Relaxed point defects in CdO2Rb2 (I4/mmm)

Each is one defect in a periodic cell, named by the atoms that it adds and removes. Nearby atoms may have rearranged, and its site needn't be the most stable one. Unless it was free, the lattice is the bulk crystal's, which may come from another functional.

One Cd vacancy (Cd11O24Rb24), relaxed in r2SCAN:
59
Lattice="8.2092 -8.2092 0 -2.0523 -10.2615 -7.2193 4.1046 20.523 0" pbc="T T T"
Cd 6.115 -10.305 -7.187
Cd 6.116 -6.12 -7.196
Cd 2.091 -2.094 -7.196
Cd 2.092 2.091 -7.187
O 2.051 10.259 -6.109
O 6.157 -14.297 -5.336
O 2.123 -10.262 -5.336
O 2.087 -6.123 -5.328
O 6.12 -2.091 -5.328
O 6.084 2.049 -5.336
O 2.05 6.083 -5.336
O 6.156 6.154 -5.333
O 6.194 -10.226 -5.231
O 6.181 -6.184 -5.237
O 2.026 -2.03 -5.237
O 2.013 2.012 -5.231
Rb 8.357 0.146 -4.983
Rb 8.349 3.962 -4.963
Rb 3.963 8.347 -4.963
Rb 3.955 12.163 -4.983
Rb -0.001 -0.002 -4.924
Rb 4.073 -8.216 -4.812
Rb -0.005 -4.138 -4.812
Rb 4.104 -4.107 -4.825
Rb 8.213 -4.076 -4.812
Rb 4.135 0.002 -4.812
Rb 4.143 4.141 -4.82
Rb 8.169 8.168 -4.82
O 2.051 10.259 -4.626
Rb 6.156 6.154 -2.563
Rb 2.017 -6.194 -2.55
Rb 6.053 -6.057 -2.472
Rb 2.154 -2.157 -2.472
Rb 6.191 -2.02 -2.55
Rb 6.228 2.058 -2.542
Rb 2.168 2.166 -2.476
Rb 10.252 6.083 -2.542
Rb 2.06 6.226 -2.542
Rb 10.144 10.143 -2.476
Rb 6.084 10.251 -2.542
Rb 2.051 10.259 -2.138
O 8.202 -4.207 -2.026
O 4.104 -4.107 -2.021
O 4.004 -0.009 -2.026
O 4.096 4.095 -2.017
O 8.216 8.214 -2.017
O 8.308 12.318 -2.026
O 4.11 16.516 -2.026
O 8.146 -0.064 -1.92
O 8.162 4.148 -1.928
O 4.149 8.161 -1.928
O 4.166 12.373 -1.92
Cd 4.104 -4.107 -0.059
Cd 8.206 -4.099 -0.069
Cd 4.112 -0.004 -0.069
Cd 4.127 4.125 -0.061
Cd 8.185 8.184 -0.061
Cd 8.2 12.313 -0.069
Cd 4.106 16.408 -0.069
